Relaxed structures from a DFT study of BHN(C(CH3)(NCH(CH3)2))(CH(CH3)2) adsorbed on Co(0001)

They can include metastable forms and reference structures, such as a clean host or a free molecule. Learned potentials proposed many of the starting structures, and made any amorphous part.

A slab (BC8Co100H18N2, net moment 162.8 μB), relaxed in rev-vdW-DF2 with the first 50 atoms held:
129
Lattice="12.3913 0 0 -6.1956 10.7311 0 0 0 25" pbc="T T F"
Co 0 1.431 6
Co 2.478 1.431 6
Co 4.956 1.431 6
Co 7.435 1.431 6
Co 9.913 1.431 6
Co -1.239 3.577 6
Co 1.239 3.577 6
Co 3.717 3.577 6
Co 6.196 3.577 6
Co 8.674 3.577 6
Co -2.478 5.723 6
Co 0 5.723 6
Co 2.478 5.723 6
Co 4.957 5.723 6
Co 7.435 5.723 6
Co -3.717 7.87 6
Co -1.239 7.87 6
Co 1.239 7.87 6
Co 3.717 7.87 6
Co 6.196 7.87 6
Co -4.957 10.016 6
Co -2.478 10.016 6
Co 0 10.016 6
Co 2.478 10.016 6
Co 4.957 10.016 6
Co 1.239 0.715 8.001
Co 3.717 0.715 8.001
Co 6.196 0.715 8.001
Co 8.674 0.715 8.001
Co 11.152 0.715 8.001
Co 0 2.862 8.001
Co 2.478 2.862 8.001
Co 4.957 2.862 8.001
Co 7.435 2.862 8.001
Co 9.913 2.862 8.001
Co -1.239 5.008 8.001
Co 1.239 5.008 8.001
Co 3.717 5.008 8.001
Co 6.196 5.008 8.001
Co 8.674 5.008 8.001
Co -2.478 7.154 8.001
Co 0 7.154 8.001
Co 2.478 7.154 8.001
Co 4.957 7.154 8.001
Co 7.435 7.154 8.001
Co -3.717 9.3 8.001
Co -1.239 9.3 8.001
Co 1.239 9.3 8.001
Co 3.717 9.3 8.001
Co 6.196 9.3 8.001
Co 0.001 1.435 10.038
Co 4.96 1.428 10.025
Co 7.434 1.436 10.042
Co 9.913 1.432 10.042
Co -1.238 3.578 10.041
Co 1.25 3.579 10.041
Co 8.666 3.573 10.048
Co -2.484 5.72 10.045
Co -0.007 5.723 10.043
Co 2.476 5.719 10.032
Co 4.951 5.718 10.039
Co -3.718 7.863 10.042
Co -1.241 7.864 10.046
Co 1.233 7.869 10.041
Co 3.711 7.874 10.032
Co 6.2 7.875 10.031
Co -4.952 10.021 10.036
Co -2.48 10.006 10.033
Co 0 10.011 10.04
Co 2.474 10.018 10.041
Co 4.956 10.02 10.04
Co 2.483 1.452 10.052
Co 3.72 3.591 10.069
Co 6.189 3.573 10.076
Co 7.421 5.715 10.051
Co 3.704 0.65 11.945
Co 1.236 0.722 11.97
Co 6.203 0.68 11.961
Co 8.689 0.702 11.977
Co 11.157 0.722 11.982
Co 7.484 2.839 12.043
Co 0.021 2.866 11.977
Co 9.939 2.861 11.978
Co -1.238 5.004 11.987
Co 1.228 5.022 11.967
Co 8.682 5.022 11.976
Co 6.157 5.074 12.041
Co -2.48 7.152 11.989
Co -0.001 7.154 11.989
Co 2.477 7.161 11.968
Co 4.945 7.213 11.951
Co 7.432 7.169 11.971
Co -3.727 9.287 11.984
Co -1.236 9.283 11.983
Co 1.243 9.292 11.987
Co 3.716 9.312 11.984
Co 6.199 9.318 11.975
Co 4.916 2.758 12.056
Co 2.494 2.892 12.07
Co 3.728 5.076 12.057
B 6.245 3.519 13.376
N 3.74 3.022 13.594
H 7.341 2.955 13.748
C 4.063 4.399 13.929
H 3.595 1.016 14.1
N 5.525 4.523 14.153
H 6.867 7.082 14.427
C 3.583 1.976 14.669
H 1.411 2.137 14.653
H 2.12 4.886 14.68
H 5.113 7.168 14.709
H 8.174 4.991 14.868
C 3.167 5.093 14.938
H 3.301 6.182 14.925
H 5.701 1.742 15.144
C 6.06 6.791 15.123
C 6.063 5.276 15.326
C 2.231 2.032 15.382
C 4.743 1.913 15.658
C 7.466 4.803 15.692
H 2.079 1.09 15.932
H 7.494 3.733 15.94
H 3.342 4.735 15.97
H 2.169 2.858 16.103
H 6.242 7.299 16.082
H 5.391 5.038 16.169
H 4.576 1.072 16.347
H 4.821 2.828 16.265
H 7.814 5.372 16.566

A slab (BC8Co100H18N2, net moment 163.8 μB), relaxed in rev-vdW-DF2 with the first 50 atoms held:
129
Lattice="12.3913 0 0 -6.1956 10.7311 0 0 0 25" pbc="T T F"
Co 0 1.431 6
Co 2.478 1.431 6
Co 4.956 1.431 6
Co 7.435 1.431 6
Co 9.913 1.431 6
Co -1.239 3.577 6
Co 1.239 3.577 6
Co 3.717 3.577 6
Co 6.196 3.577 6
Co 8.674 3.577 6
Co -2.478 5.723 6
Co 0 5.723 6
Co 2.478 5.723 6
Co 4.957 5.723 6
Co 7.435 5.723 6
Co -3.717 7.87 6
Co -1.239 7.87 6
Co 1.239 7.87 6
Co 3.717 7.87 6
Co 6.196 7.87 6
Co -4.957 10.016 6
Co -2.478 10.016 6
Co 0 10.016 6
Co 2.478 10.016 6
Co 4.957 10.016 6
Co 1.239 0.715 8.001
Co 3.717 0.715 8.001
Co 6.196 0.715 8.001
Co 8.674 0.715 8.001
Co 11.152 0.715 8.001
Co 0 2.862 8.001
Co 2.478 2.862 8.001
Co 4.957 2.862 8.001
Co 7.435 2.862 8.001
Co 9.913 2.862 8.001
Co -1.239 5.008 8.001
Co 1.239 5.008 8.001
Co 3.717 5.008 8.001
Co 6.196 5.008 8.001
Co 8.674 5.008 8.001
Co -2.478 7.154 8.001
Co 0 7.154 8.001
Co 2.478 7.154 8.001
Co 4.957 7.154 8.001
Co 7.435 7.154 8.001
Co -3.717 9.3 8.001
Co -1.239 9.3 8.001
Co 1.239 9.3 8.001
Co 3.717 9.3 8.001
Co 6.196 9.3 8.001
Co 0 1.427 10.032
Co 4.954 1.429 10.034
Co 7.437 1.429 10.034
Co 9.911 1.43 10.036
Co -1.239 3.581 10.028
Co 6.197 3.584 10.009
Co 8.671 3.58 10.041
Co -2.482 5.728 10.045
Co 0.003 5.722 10.035
Co 2.482 5.726 10.042
Co 4.952 5.721 10.038
Co 7.433 5.729 10.049
Co -3.718 7.871 10.047
Co -1.239 7.87 10.046
Co 1.238 7.87 10.043
Co 3.717 7.87 10.044
Co 6.194 7.87 10.046
Co -4.954 10.02 10.042
Co -2.483 10.02 10.036
Co 0 10.017 10.044
Co 2.479 10.014 10.043
Co 4.955 10.012 10.044
Co 2.48 1.461 10.081
Co 1.269 3.563 10.074
Co 3.693 3.564 10.067
Co -0.027 2.864 11.947
Co 1.232 0.704 11.978
Co 3.714 0.709 12.01
Co 6.201 0.695 11.98
Co 8.673 0.716 11.976
Co 11.14 0.709 11.969
Co 4.993 2.88 11.972
Co 7.447 2.869 11.964
Co 9.9 2.862 11.968
Co -1.248 5.019 11.965
Co 1.248 5.017 11.971
Co 3.695 5.005 11.99
Co 6.197 5.022 11.972
Co 8.674 5.014 11.989
Co -2.482 7.16 11.992
Co -0.001 7.153 11.984
Co 2.477 7.159 11.982
Co 4.952 7.151 11.983
Co 7.432 7.162 11.992
Co -3.718 9.306 11.984
Co -1.249 9.298 11.98
Co 1.239 9.293 11.982
Co 3.714 9.297 11.991
Co 6.192 9.296 11.987
Co 2.438 2.812 12.465
B 4.117 2.172 13.488
H 5.332 2.952 13.469
H -0.095 3.287 13.765
N 1.794 2.694 14.388
H 6.491 0.907 14.459
C 0.401 3.054 14.747
H -0.228 0.974 14.829
N 3.884 1.94 14.909
H 0.863 5.165 14.921
H -0.856 10.378 14.982
H 10.877 2.154 15.14
C 5.899 0.534 15.314
C -0.454 1.927 15.333
C 2.626 2.272 15.324
H 6.278 3.291 15.422
C 0.299 4.397 15.473
H -0.755 4.713 15.507
C 4.968 1.606 15.87
H 6.615 0.228 16.091
C 5.734 2.868 16.28
H -0.336 1.789 16.416
H 0.68 4.364 16.504
H 5.058 3.646 16.666
H 4.484 1.177 16.758
C 2.302 2.125 16.785
H 1.34 2.563 17.038
H 2.278 1.059 17.064
H 6.469 2.627 17.062
H 3.067 2.615 17.402

A slab (BC8Co100H18N2, net moment 162.7 μB), relaxed in rev-vdW-DF2 with the first 50 atoms held:
129
Lattice="12.3913 0 0 -6.1956 10.7311 0 0 0 25" pbc="T T F"
Co 0 1.431 6
Co 2.478 1.431 6
Co 4.956 1.431 6
Co 7.435 1.431 6
Co 9.913 1.431 6
Co -1.239 3.577 6
Co 1.239 3.577 6
Co 3.717 3.577 6
Co 6.196 3.577 6
Co 8.674 3.577 6
Co -2.478 5.723 6
Co 0 5.723 6
Co 2.478 5.723 6
Co 4.957 5.723 6
Co 7.435 5.723 6
Co -3.717 7.87 6
Co -1.239 7.87 6
Co 1.239 7.87 6
Co 3.717 7.87 6
Co 6.196 7.87 6
Co -4.957 10.016 6
Co -2.478 10.016 6
Co 0 10.016 6
Co 2.478 10.016 6
Co 4.957 10.016 6
Co 1.239 0.715 8.001
Co 3.717 0.715 8.001
Co 6.196 0.715 8.001
Co 8.674 0.715 8.001
Co 11.152 0.715 8.001
Co 0 2.862 8.001
Co 2.478 2.862 8.001
Co 4.957 2.862 8.001
Co 7.435 2.862 8.001
Co 9.913 2.862 8.001
Co -1.239 5.008 8.001
Co 1.239 5.008 8.001
Co 3.717 5.008 8.001
Co 6.196 5.008 8.001
Co 8.674 5.008 8.001
Co -2.478 7.154 8.001
Co 0 7.154 8.001
Co 2.478 7.154 8.001
Co 4.957 7.154 8.001
Co 7.435 7.154 8.001
Co -3.717 9.3 8.001
Co -1.239 9.3 8.001
Co 1.239 9.3 8.001
Co 3.717 9.3 8.001
Co 6.196 9.3 8.001
Co 2.473 1.437 10.032
Co 4.964 1.434 10.031
Co 7.441 1.433 10.035
Co -1.239 3.579 10.029
Co 6.186 3.583 10.038
Co 8.664 3.582 10.026
Co -2.483 5.728 10.033
Co 0.002 5.721 10.044
Co 4.946 5.724 10.046
Co 7.423 5.729 10.041
Co -3.723 7.866 10.039
Co -1.24 7.868 10.04
Co 1.239 7.871 10.042
Co 3.716 7.873 10.042
Co 6.187 7.867 10.042
Co -4.965 10.015 10.023
Co -2.479 10.011 10.029
Co 0.002 10.015 10.04
Co 2.481 10.018 10.041
Co 0.005 1.427 10.073
Co 9.934 1.429 10.06
Co 1.225 3.574 10.086
Co 3.698 3.574 10.054
Co 2.466 5.72 10.051
Co 4.959 10.032 10.05
Co 3.763 0.68 11.946
Co 9.845 2.889 11.948
Co 1.313 0.693 12.015
Co 6.211 0.712 11.975
Co 8.678 0.712 11.977
Co 2.514 2.802 12.05
Co 4.964 2.857 11.971
Co 7.41 2.864 11.971
Co -1.264 5.035 11.951
Co 3.727 5.015 11.979
Co 6.186 5.013 11.986
Co 8.649 5.03 11.962
Co -2.485 7.164 11.982
Co -0.006 7.179 11.978
Co 2.486 7.177 11.981
Co 4.949 7.163 11.989
Co 7.428 7.16 11.987
Co -3.713 9.296 11.961
Co -1.232 9.297 11.984
Co 1.245 9.303 11.983
Co 3.727 9.316 11.984
Co 6.2 9.29 11.964
Co 11.179 0.713 12.105
Co -0.114 2.862 12.082
Co 1.238 5.06 12.056
B 1.203 3.643 13.398
N -0.422 1.678 13.642
H 1.226 4.87 13.776
C 0.969 1.284 13.88
H 9.539 3.111 14.08
N 1.751 2.523 14.156
H 4.616 2.626 14.448
H 9.525 0.639 14.639
H -1.45 4.123 14.572
H -5.62 10.018 14.556
H 3.961 0.99 14.699
C 10.355 3.228 14.83
C 1.185 0.147 14.866
C 11.21 1.978 14.912
H -3.965 10.548 14.88
H 3.292 4.686 15.024
C 4.016 1.998 15.133
C 10.355 0.786 15.351
C 2.642 2.63 15.351
H 4.731 10.582 15.389
H -0.407 2.164 15.681
H 9.847 3.404 15.792
C 2.796 4.08 15.799
H 0.89 0.418 15.898
H 1.829 4.543 16.038
H 4.557 1.932 16.09
H 2.13 2.077 16.157
H 9.927 0.978 16.347
H 3.426 4.108 16.7

A slab (BC8Co100H18N2, net moment 163.6 μB), relaxed in rev-vdW-DF2 with the first 50 atoms held:
129
Lattice="12.3913 0 0 -6.1956 10.7311 0 0 0 25" pbc="T T F"
Co 0 1.431 6
Co 2.478 1.431 6
Co 4.956 1.431 6
Co 7.435 1.431 6
Co 9.913 1.431 6
Co -1.239 3.577 6
Co 1.239 3.577 6
Co 3.717 3.577 6
Co 6.196 3.577 6
Co 8.674 3.577 6
Co -2.478 5.723 6
Co 0 5.723 6
Co 2.478 5.723 6
Co 4.957 5.723 6
Co 7.435 5.723 6
Co -3.717 7.87 6
Co -1.239 7.87 6
Co 1.239 7.87 6
Co 3.717 7.87 6
Co 6.196 7.87 6
Co -4.957 10.016 6
Co -2.478 10.016 6
Co 0 10.016 6
Co 2.478 10.016 6
Co 4.957 10.016 6
Co 1.239 0.715 8.001
Co 3.717 0.715 8.001
Co 6.196 0.715 8.001
Co 8.674 0.715 8.001
Co 11.152 0.715 8.001
Co 0 2.862 8.001
Co 2.478 2.862 8.001
Co 4.957 2.862 8.001
Co 7.435 2.862 8.001
Co 9.913 2.862 8.001
Co -1.239 5.008 8.001
Co 1.239 5.008 8.001
Co 3.717 5.008 8.001
Co 6.196 5.008 8.001
Co 8.674 5.008 8.001
Co -2.478 7.154 8.001
Co 0 7.154 8.001
Co 2.478 7.154 8.001
Co 4.957 7.154 8.001
Co 7.435 7.154 8.001
Co -3.717 9.3 8.001
Co -1.239 9.3 8.001
Co 1.239 9.3 8.001
Co 3.717 9.3 8.001
Co 6.196 9.3 8.001
Co -0.001 1.435 10.033
Co 2.479 1.43 10.04
Co 4.957 1.427 10.045
Co 7.434 1.433 10.045
Co 9.914 1.433 10.044
Co -1.241 3.58 10.044
Co 1.237 3.577 10.036
Co 3.721 3.578 10.03
Co 6.195 3.581 10.035
Co 8.674 3.577 10.044
Co -2.478 5.724 10.044
Co -0.004 5.725 10.044
Co 2.474 5.726 10.034
Co 7.439 5.727 10.041
Co -3.723 7.869 10.039
Co -1.241 7.87 10.046
Co 1.243 7.871 10.041
Co -4.953 10.015 10.013
Co -2.478 10.014 10.049
Co -0.002 10.015 10.045
Co 2.477 10.014 10.03
Co 4.956 10.016 10.033
Co 4.958 5.757 10.075
Co 3.744 7.857 10.077
Co 6.17 7.857 10.067
Co 1.249 0.726 11.962
Co 3.72 0.718 11.989
Co 6.198 0.713 11.99
Co 8.668 0.713 11.979
Co 11.14 0.73 11.983
Co -0.001 2.862 11.977
Co 2.472 2.855 11.969
Co 4.96 2.852 11.966
Co 7.432 2.865 11.984
Co 9.909 2.865 11.986
Co -1.244 5.008 11.991
Co 1.227 5.003 11.971
Co 3.709 4.987 11.952
Co 6.208 5.014 11.968
Co 8.678 5.005 11.982
Co 7.419 7.136 11.987
Co -2.485 7.154 11.982
Co -0.006 7.157 11.986
Co 2.465 7.155 11.977
Co -3.707 9.299 11.972
Co -1.236 9.299 11.99
Co 1.242 9.302 11.978
Co 3.707 9.312 11.996
Co 6.232 9.317 11.982
Co 4.888 7.157 12.463
B 5.134 8.958 13.482
H 6.459 9.506 13.495
H 4.161 4.716 13.772
N 4.429 6.678 14.377
H 11.697 0.869 14.505
H 9.197 0.307 14.662
C 4.141 5.271 14.75
H 1.995 5.639 14.823
N 4.742 8.883 14.889
H 6.238 4.769 14.98
H 2.473 3.95 15.08
C 2.742 4.993 15.312
C 4.412 7.624 15.302
C 11.837 0.403 15.496
C 5.289 4.61 15.515
H -5.729 10.728 15.54
H 5.113 3.524 15.572
C 3.172 10.633 15.673
C 4.59 10.066 15.778
H 2.407 9.863 15.855
H -0.647 1.202 16.246
H 9.227 0.717 16.399
H 2.659 5.119 16.4
H 5.4 4.995 16.539
C 4.098 7.421 16.758
H 4.755 9.715 16.806
H 3.947 6.373 17.003
H 3.191 7.975 17.043
H 4.926 7.796 17.377
